Relaxed structures: InAs/In0.25Al0.375Ga0.375As on In0.625Al0.375As(001)

Each layer is strained to the substrate's lattice, and an alloy is one quasirandom cell.

Bulk In0.25Al0.375Ga0.375As, strained in its (001) plane (6 Al, 16 As, 6 Ga and 4 In atoms), relaxed in r2SCAN+rVV10:
32
Lattice="8.3835 0 0 0 8.3835 0 0 0 11.1906" pbc="T T T"
Al 4.207 4.206 0.671
Al 8.368 4.208 0.668
Al 4.207 8.366 0.69
In 8.363 8.371 0.681
As 6.287 4.193 2.045
As 2.095 4.285 1.958
As 2.189 8.285 2.101
As 6.188 0.003 2.189
In 2.109 2.144 3.474
Al 6.272 2.149 3.476
Ga 2.111 6.23 3.467
Al 6.273 6.238 3.467
As 0 6.193 4.809
As 4.193 6.179 4.833
As 4.289 2.201 4.917
As 8.286 2.191 4.893
Ga 4.208 4.211 6.314
Ga 8.367 4.212 6.309
In 4.207 8.361 6.318
In 8.369 8.364 6.314
As 2.108 4.194 7.671
As 6.275 4.205 7.701
As 2.096 0.001 7.854
As 6.29 8.377 7.886
Ga 2.113 2.143 9.118
Al 6.272 2.139 9.124
Ga 2.115 6.243 9.113
Ga 6.273 6.242 9.116
As 0 2.204 10.437
As 8.375 6.184 10.416
As 4.192 2.106 10.522
As 4.206 6.275 10.5

A superlattice of the two layers (11 Al, 48 As, 7 Ga and 30 In atoms), relaxed in r2SCAN:
96
Lattice="8.3835 0 0 0 8.3835 0 0 0 35.58" pbc="T T T"
In 4.21 4.22 0.849
In 8.364 4.219 0.793
In 4.21 8.356 0.808
In 8.364 8.357 0.798
As 2.093 8.38 2.349
As 2.08 4.195 2.361
As 6.303 4.215 2.406
As 6.291 8.359 2.393
In 2.092 2.092 3.925
In 6.292 2.091 3.935
In 2.092 6.292 3.931
In 6.293 6.291 3.983
As 0.004 2.093 5.505
As 4.189 2.095 5.498
As 0.015 6.289 5.524
As 4.179 6.287 5.516
In 0.005 0.004 7.079
In 4.189 0.004 7.077
In 0.005 4.186 7.078
In 4.189 4.187 7.076
As 2.095 0.001 8.646
As 6.29 0 8.64
As 2.096 4.19 8.649
As 6.289 4.191 8.643
In 2.092 2.093 10.211
In 6.293 2.094 10.21
In 2.092 6.289 10.213
In 6.293 6.289 10.211
As 0.003 2.095 11.785
As 4.191 2.085 11.765
As 0.001 6.287 11.791
As 4.192 6.297 11.772
In 4.188 0.004 13.349
In 4.188 4.187 13.313
In 0.005 0.003 13.358
In 0.005 4.187 13.358
As 2.101 0.003 14.933
As 6.284 0.015 14.915
As 2.12 4.188 14.907
As 6.265 4.176 14.889
In 6.261 6.277 16.433
In 2.124 2.105 16.494
In 6.259 2.106 16.491
In 2.126 6.277 16.483
As 8.382 2.184 18.025
As 8.361 6.197 17.976
As 4.192 2.079 18.129
As 4.219 6.3 18.08
Al 4.213 4.21 19.41
Al 8.361 4.212 19.401
Al 4.215 8.359 19.472
In 8.358 8.362 19.458
As 2.094 4.287 20.697
As 6.288 4.193 20.796
As 2.189 8.281 20.869
As 6.189 8.382 20.969
In 2.108 2.15 22.226
Al 6.272 2.153 22.237
Ga 2.111 6.223 22.224
Al 6.274 6.231 22.232
As 0.001 6.191 23.572
As 4.193 6.177 23.596
As 4.287 2.202 23.676
As 8.287 2.192 23.651
Ga 4.207 4.21 25.077
Ga 8.365 4.211 25.069
In 4.206 8.362 25.082
In 8.368 8.364 25.078
As 2.107 4.193 26.43
As 6.275 4.203 26.46
As 2.094 0.001 26.623
As 6.289 8.378 26.655
Ga 2.11 2.149 27.881
Al 6.272 2.146 27.889
Ga 2.111 6.236 27.878
Ga 6.273 6.236 27.881
As 8.382 2.219 29.204
As 8.373 6.172 29.186
As 4.191 2.121 29.284
As 4.204 6.264 29.264
Al 4.205 4.207 30.65
Al 4.207 8.37 30.614
In 8.361 8.375 30.613
Al 8.367 4.209 30.652
As 6.283 4.192 32.041
As 2.096 4.285 31.956
As 2.192 8.295 32.014
As 6.182 0.005 32.102
In 2.114 2.113 33.444
Al 6.266 2.111 33.435
Ga 2.115 6.276 33.417
Al 6.268 6.277 33.422
As 8.382 6.292 34.745
As 8.277 2.094 34.842
As 4.193 6.268 34.79
As 4.297 2.115 34.89
